Relaxed surfaces of NiAl6TiO12 (R-3)

Miller indices refer to the conventional cell with roughly a = 9.7 Å, c = 13.2 Å. A slab's termination, or an adsorbate's site, needn't be the most stable one. Unless it was free, the lattice is the bulk crystal's, which may come from another functional.

A (01-12) slab (24 Al, 4 Ni, 48 O and 4 Ti atoms), relaxed in r2SCAN:
80
Lattice="7.1066 0 0 0 9.6653 0 0 0 25.1217" pbc="T T F"
O 4.738 1.219 7.415
O 4.781 5.95 7.484
O 6.338 3.414 7.891
O 6.322 8.153 7.944
O 2.009 1.748 8.018
O 2.138 6.484 8.216
Al 5.426 9.614 8.333
Al 3.701 2.14 8.435
Al 3.841 7.073 8.501
Al 0.422 2.338 8.572
Ti 5.381 4.752 8.625
Al 0.458 7.183 8.623
O 3.484 3.946 8.84
Ni 1.844 0.023 8.911
O 3.733 8.817 8.92
O 6.955 0.744 9.125
Al 1.912 4.9 9.144
O 0.035 5.551 9.194
O 1.076 3.363 9.93
O 4.405 1.488 10.029
O 4.55 6.341 9.983
O 1.043 8.131 10.029
O 5.6 4.01 10.687
O 2.008 0.74 10.791
O 1.918 5.585 10.818
O 5.513 8.842 10.881
Al 3.751 9.659 10.945
Al 0.099 4.834 11.049
Ti 0.054 9.636 10.999
Ni 3.761 4.813 11.06
Al 1.576 2.422 11.498
Al 5.034 2.452 11.465
Al 5.058 7.161 11.534
Al 1.589 7.229 11.555
O 6.784 1.677 11.692
O 3.277 8.011 11.741
O 3.245 3.058 11.818
O 6.786 6.495 11.801
O 0.667 3.807 12.455
O 4.284 0.91 12.554
O 0.687 8.753 12.571
O 4.304 5.855 12.671
O 5.292 3.167 13.324
O 1.727 6.604 13.307
O 1.695 1.652 13.384
O 5.294 7.986 13.433
Al 3.383 2.434 13.57
Al 7.02 2.502 13.591
Al 3.396 7.24 13.627
Al 7.045 7.211 13.66
Ti 4.917 0.027 14.126
Ni 1.211 4.85 14.065
Al 4.873 4.829 14.076
Al 1.221 0.003 14.179
O 6.565 0.821 14.245
O 3.053 4.078 14.307
O 2.964 8.922 14.334
O 6.478 5.653 14.438
O 3.929 1.531 15.096
O 0.422 3.322 15.142
O 0.567 8.175 15.096
O 3.896 6.3 15.195
O 4.937 4.112 15.931
Al 3.06 4.763 15.981
O 5.123 8.919 16.001
O 1.238 0.846 16.206
Ni 3.127 9.64 16.214
O 1.488 5.717 16.285
Al 4.514 2.48 16.502
Ti 6.697 4.911 16.5
Al 1.131 2.59 16.624
Al 4.55 7.325 16.553
Al 1.27 7.524 16.69
Al 6.652 0.049 16.792
O 2.833 3.179 16.909
O 2.963 7.915 17.108
O 5.755 1.51 17.182
O 5.74 6.249 17.235
O 0.191 3.713 17.641
O 0.234 8.444 17.711

A (01-12) slab (24 Al, 4 Ni, 48 O and 4 Ti atoms), relaxed in r2SCAN:
80
Lattice="7.1066 0 0 0 9.6653 0 0 0 25.2147" pbc="T T F"
O 1.649 3.571 7.124
O 5.372 0.851 7.487
Ni 2.845 4.723 7.602
O 6.85 8.005 7.888
O 2.633 6.571 8.059
O 6.423 3.065 8.293
O 2.921 1.679 8.364
Al 1.114 2.513 8.415
Al 4.685 2.24 8.471
Al 0.983 7.021 8.568
Ti 6.008 9.421 8.648
O 4.205 4.073 8.952
Al 5.929 4.562 9.047
O 0.685 0.668 9.119
O 4.02 8.83 9.133
Al 2.503 0.218 9.197
O 0.287 5.54 9.19
Al 3.5 7.153 9.486
O 1.765 8.01 9.942
O 5.184 1.478 10.046
O 4.975 6.264 10.033
O 1.476 3.238 10.119
O 6.226 8.783 10.716
O 6.031 4.061 10.846
O 2.581 5.698 10.811
O 2.427 0.711 10.94
Ti 0.831 4.77 10.933
Al 4.205 4.787 11.01
Al 0.645 0.039 11.101
Ni 4.343 9.647 11.065
Al 5.658 2.355 11.523
Al 5.666 7.229 11.519
Al 2.079 2.362 11.615
Al 2.008 7.261 11.693
O 3.781 3.146 11.751
O 0.24 6.476 11.811
O 3.779 7.842 11.757
O 0.237 1.67 11.881
O 1.163 8.656 12.519
O 1.261 3.943 12.619
O 4.779 5.716 12.592
O 4.876 1.002 12.693
O 5.802 7.988 13.33
O 5.799 3.183 13.4
O 2.26 1.817 13.455
Al 4.031 2.397 13.52
O 2.258 6.512 13.461
Al 3.96 7.296 13.597
Al 0.374 2.429 13.694
Al 0.381 7.304 13.689
Ni 1.696 0.011 14.147
Al 5.394 9.619 14.112
Al 1.834 4.871 14.203
Ti 5.208 4.888 14.279
O 3.612 8.947 14.272
O 3.459 3.961 14.401
O 0.008 5.598 14.367
O 6.92 0.875 14.495
O 4.563 6.42 15.093
O 1.064 3.394 15.179
O 0.856 8.181 15.166
O 4.274 1.648 15.27
Al 2.539 2.505 15.727
O 5.752 4.118 16.022
Al 3.536 9.44 16.015
O 2.02 0.828 16.079
O 5.354 8.991 16.093
Al 0.11 5.096 16.165
O 1.834 5.585 16.26
Ti 0.032 0.237 16.564
Al 5.056 2.637 16.644
Al 1.354 7.418 16.741
Al 4.925 7.145 16.797
O 3.118 7.979 16.848
O 6.723 6.594 16.918
O 3.406 3.087 17.153
O 6.296 1.654 17.324
Ni 3.193 4.935 17.611
O 0.667 8.807 17.725
O 4.391 6.086 18.087

A (10-11) slab (24 Al, 4 Ni, 48 O and 4 Ti atoms), relaxed in r2SCAN:
80
Lattice="7.1066 0 0 -0.5339 7.0865 0 0 0 27.6287" pbc="T T F"
O 0.011 2.114 7.442
O 4.706 3.424 7.351
O 3.316 5.738 7.509
O 0.791 6.889 7.484
Ti 5.405 1.805 7.848
Al 1.72 1.49 7.943
Al 1.64 5.29 7.895
Al 4.969 5.105 7.975
O 1.856 3.45 8.304
O 3.498 1.24 8.373
O 5.284 6.965 8.447
O -0.314 4.831 8.456
Al 0.211 3.214 9.228
Ni 3.629 3.165 9.194
Al -0.107 6.651 9.197
Al 3.433 6.692 9.22
O 1.007 1.343 9.643
O 5.642 2.441 9.622
O 1.74 6.026 9.571
O 4.287 4.977 9.67
O 0.708 3.541 10.947
O 6.461 6.12 10.924
O 4.515 0.143 10.956
O 3.265 2.551 11.057
Al 1.585 1.895 11.315
Al 5.045 1.893 11.316
Ni 1.291 5.401 11.343
Al 4.81 5.377 11.328
O 5.303 3.707 12.036
O 2.007 0.269 12.093
O 6.772 1.56 12.056
O 3.101 5.117 12.103
Al -0.09 3.43 12.719
Al 3.401 3.445 12.741
Ti -0.375 6.946 12.742
Al 3.148 6.913 12.741
O 4.266 1.596 13.127
O 1.704 2.735 13.142
O 0.411 5.146 13.212
O 5 6.27 13.166
O 4.026 3.921 14.417
O 0.705 0.385 14.502
O 6.543 2.798 14.463
O 2.733 6.333 14.487
Ti 4.812 2.122 14.887
Al 1.29 2.155 14.888
Al 1.036 5.622 14.888
Al 4.527 5.638 14.91
O 2.964 1.712 15.536
O 1.336 3.95 15.526
O 5.306 0.421 15.573
O 6.24 5.361 15.593
Al 3.386 0.086 16.313
Al 7.032 0.088 16.313
Ni 3.146 3.667 16.286
Al 6.734 3.691 16.3
O 1.172 6.517 16.572
O 0.456 1.838 16.673
O 5.082 2.948 16.704
O 3.729 5.527 16.681
O 3.964 0.638 17.985
O 0.15 4.09 17.959
O 5.902 6.626 18.006
O 2.698 3.041 18.058
Al 1.004 2.375 18.409
Al 4.544 2.417 18.432
Ni 0.809 5.903 18.435
Al 4.227 5.853 18.401
O 6.26 2.102 19.181
O 4.751 4.236 19.173
O 1.473 0.741 19.255
O 2.581 5.617 19.325
Al 3.251 0.491 19.685
Al 2.798 3.778 19.734
Al 6.574 3.963 19.654
Ti 6.673 0.176 19.781
O 3.646 2.178 20.144
O 1.121 3.329 20.12
O 4.426 6.953 20.187
O -0.269 5.644 20.278

A (0001) slab (36 Al, 6 Ni, 72 O and 6 Ti atoms), relaxed in r2SCAN:
120
Lattice="9.6653 0 0 -4.8327 8.3704 0 0 0 27.4778" pbc="T T F"
Ni 0 0 7.563
O 0.771 1.527 8.25
O -3.895 6.939 8.25
O 3.124 8.274 8.25
O 5.663 1.445 8.331
O 3.253 2.744 8.331
O -1.588 2.772 8.271
O 0.758 4.079 8.261
O 5.582 4.181 8.331
O 3.226 5.61 8.271
O -1.679 5.675 8.261
O 0.921 6.987 8.261
O -1.638 8.36 8.271
Al -2.406 4.182 8.849
Al 2.414 4.196 8.849
Al -0.008 8.363 8.849
Ti 0 5.58 8.913
Al 2.317 1.34 9.005
Al 7.347 1.336 9.005
Al 4.834 5.694 9.005
Al -0.064 2.697 9.323
Ti 4.833 2.79 9.321
Al 2.529 6.966 9.323
Al -2.465 7.077 9.323
O -0.923 4.242 10.289
O 1.62 5.45 10.289
O -0.698 7.049 10.289
O 6.421 0.078 10.379
O 1.782 0.154 10.394
O 4.018 1.317 10.449
O 8.64 1.466 10.394
O 1.69 2.77 10.379
O 6.516 2.821 10.449
O 3.964 4.232 10.449
O 6.387 5.522 10.379
O 4.075 6.75 10.394
Ni 0 0 11.22
Al -2.405 4.221 11.451
Al 2.38 4.177 11.451
Al 0.025 8.343 11.451
Al 2.41 1.339 11.696
Al 7.301 1.418 11.696
Ni 0 5.58 11.684
Al 4.787 5.614 11.696
O 5.622 1.306 12.63
O 3.153 2.849 12.63
O -1.675 2.905 12.627
O 5.723 4.216 12.63
O 3.155 5.467 12.627
O -1.479 8.369 12.627
O 0.781 1.36 12.653
O 1.001 4.149 12.685
O -1.74 5.429 12.685
O -4.046 7.014 12.653
O 0.739 7.163 12.685
O 3.265 8.367 12.653
Al -0.001 2.844 13.419
Al -2.369 6.95 13.419
Al 2.37 6.948 13.419
Ti 4.833 2.79 13.56
Ti 0 0 13.922
Al -2.37 4.213 14.063
Al 2.369 4.211 14.063
Al 0.001 8.317 14.063
O 4.052 1.43 14.829
O 6.401 2.794 14.829
O -0.739 3.997 14.797
O 4.046 4.147 14.829
O 1.74 5.731 14.797
O -1.001 7.012 14.797
O -0.789 1.484 14.852
O 1.479 2.792 14.855
O -3.155 5.694 14.855
O 3.942 6.945 14.852
O -3.153 8.312 14.852
O 1.675 8.256 14.855
Al 7.197 1.372 15.786
Al 2.423 1.452 15.786
Al 4.878 5.547 15.786
Ni 0 5.58 15.798
Al -0.025 2.818 16.031
Al 2.405 6.94 16.031
Al -2.38 6.983 16.031
Ni 4.833 2.79 16.262
O 0.815 1.473 17.033
O -3.964 6.928 17.033
O 3.149 8.339 17.033
O 3.143 0.02 17.103
O 5.858 1.324 17.088
O 3.05 2.636 17.088
O 8.077 2.712 17.103
O 5.59 4.411 17.088
O 3.278 5.639 17.103
O 0.698 4.112 17.193
O -1.62 5.71 17.193
O 0.923 6.919 17.193
Ti 0 0 18.162
Al 4.897 0.093 18.159
Al 2.465 4.083 18.159
Al 7.136 4.194 18.159
Al 2.516 1.451 18.478
Al 7.151 1.454 18.478
Al 4.831 5.466 18.478
Al 0.008 2.798 18.633
Ti 0 5.58 18.569
Al -2.414 6.965 18.633
Al 2.406 6.978 18.633
O 1.58 0.047 19.151
O 6.42 0.018 19.211
O 4.062 1.263 19.232
O 8.835 1.345 19.151
O 1.638 2.801 19.211
O 6.541 2.887 19.232
O -0.921 4.174 19.221
O 3.895 4.221 19.232
O 1.679 5.486 19.221
O 6.439 5.551 19.211
O 4.083 6.979 19.151
O -0.758 7.081 19.221
Ni 4.833 2.79 19.919

A (3-2-12) slab (48 Al, 8 Ni, 96 O and 8 Ti atoms), relaxed in r2SCAN:
160
Lattice="10.421 0 0 -0.7282 11.9746 0 0 0 25.8783" pbc="T T F"
O 3.678 10.194 6.978
O 8.72 10.32 6.985
O 3.861 1.28 7.069
O 8.12 1.103 7.522
O 0.139 3.889 7.732
O 5.331 3.852 7.694
Al 3.505 11.726 7.733
Ni 9.149 2.68 7.772
Al 3.995 2.771 7.889
O 2.894 4.204 8.023
O 8.055 4.266 7.977
Ti 8.553 8.829 8.012
Al 8.507 11.748 7.967
Al 3.393 8.898 8.086
Al 9.479 5.292 8.204
Al 4.322 5.392 8.213
O 0.749 6.164 8.232
O 5.929 6.208 8.228
O 8.699 6.985 8.305
O 3.393 7.063 8.394
O 1.652 8.982 8.596
O 6.848 8.921 8.679
Al 6.564 4.498 8.903
Al 1.379 4.369 8.96
O 5.686 0.077 9.141
O 2.245 11.561 9.077
Al 7.289 1.275 9.219
O -0.415 11.969 9.152
O 9.592 9.5 9.314
Ti 1.582 7.199 9.371
O 4.381 9.536 9.382
Al 0.814 10.414 9.354
Al 5.974 10.365 9.419
O 7.417 11.491 9.378
Ni 1.924 1.235 9.455
Al 6.682 7.2 9.461
O 3.831 2.122 9.642
O 9.014 1.966 9.728
O 4.75 4.8 9.938
O 6.449 2.717 10.034
O 9.815 4.905 10.012
O 1.143 2.887 10.123
O 7.359 5.669 10.282
O 2.061 5.503 10.38
Ti 4.26 0.377 10.619
Al 9.481 0.402 10.674
Ni 3.916 6.395 10.681
O 0.145 7.526 10.656
O 5.458 7.627 10.743
Al 9.811 3.235 10.757
Al 4.631 3.277 10.827
Al 9.053 6.384 10.758
O 2.736 8.032 11.012
O 8.032 7.993 10.979
Al 4.22 9.067 11.097
Al 9.47 9.154 11.105
O 0.823 10.064 11.135
O 6.044 10.011 11.2
O 2.456 0.742 11.428
O 7.672 0.759 11.507
O 3.472 10.765 11.6
O 8.708 10.777 11.602
O 5.093 1.379 11.938
O -0.075 1.453 11.949
O 8.375 3.425 11.938
Al 1.632 2.333 11.994
Al 6.864 2.337 12.038
O 3.118 3.475 12.006
Al 1.336 8.29 12.133
Al 6.557 8.251 12.093
Al 2.064 5.124 12.18
Ni 7.157 5.107 12.212
O 5.67 3.784 12.286
O 0.573 3.948 12.307
Al 1.642 11.112 12.436
O 9.054 5.979 12.52
Ti 6.916 11.131 12.452
O 3.804 5.837 12.587
O -0.424 8.61 12.809
O 4.651 8.71 12.898
O 1.287 6.622 12.981
O 6.363 6.722 13.07
O 2.134 9.494 13.292
Al 4.296 4.22 13.443
Ti 9.443 4.2 13.426
O 7.305 9.352 13.359
O 5.365 11.384 13.572
O 0.268 11.547 13.592
Al 4.603 7.041 13.746
Al 3.874 10.207 13.698
Ni 9.202 10.224 13.667
Al 10.223 1.02 13.84
Al 9.803 7.08 13.785
Al 5.035 1.023 13.885
O 6.742 1.903 13.93
O 1.574 1.978 13.941
O 2.82 11.857 13.873
O 7.985 11.906 13.94
O 2.467 4.566 14.278
O 7.652 4.554 14.276
O 9.415 2.598 14.372
O 4.211 2.615 14.45
O -0.106 5.321 14.679
O 5.115 5.267 14.744
Al 6.889 6.177 14.773
Al 1.718 6.264 14.782
O 3.202 7.299 14.866
O 8.327 7.338 14.899
Al 2.035 0.08 15.051
Al 7.277 0.122 15.121
O 0.48 7.705 15.136
Al 7.306 8.947 15.121
Al 7.606 2.955 15.205
O 5.793 7.805 15.222
Ni 2.023 8.936 15.197
Ti 2.407 2.98 15.259
O 3.877 9.829 15.498
O 9 9.662 15.596
O 5.524 0.47 15.756
O 0.217 0.64 15.844
O 6.544 10.427 15.867
O 1.188 10.531 15.941
O 2.836 1.235 16.236
O 8.073 1.391 16.151
Ni 4.743 2.122 16.423
Al 9.678 8.132 16.417
O 8.942 3.84 16.501
Al 5.124 4.918 16.525
Al -0.036 4.967 16.46
O 1.557 5.795 16.497
Ti 4.357 8.132 16.507
O 6.767 5.831 16.564
Al 9.798 2.082 16.66
O 0.98 3.28 16.738
O 6.353 3.362 16.727
O 3.693 3.77 16.801
Al 4.559 10.963 16.919
Al -0.626 10.833 16.975
O 9.511 6.41 17.199
O 4.286 6.349 17.283
O 2.545 8.269 17.485
O 7.66 8.346 17.573
O 5.19 9.167 17.646
O 0.009 9.124 17.651
Al 1.616 9.939 17.665
Al 6.881 10.039 17.674
Al 2.545 6.433 17.792
Al 7.853 3.583 17.911
Ti 7.807 6.503 17.866
O 3.045 11.127 17.856
O 8.304 11.065 17.901
Al 2.671 0.585 17.989
Ni 7.939 0.677 18.106
Al 2.433 3.605 18.145
O 5.8 11.442 18.147
O 0.608 11.479 18.184
O 8.968 2.254 18.357
O 2.806 2.077 18.809
O 7.639 5.012 18.893
O 2.26 5.137 18.9
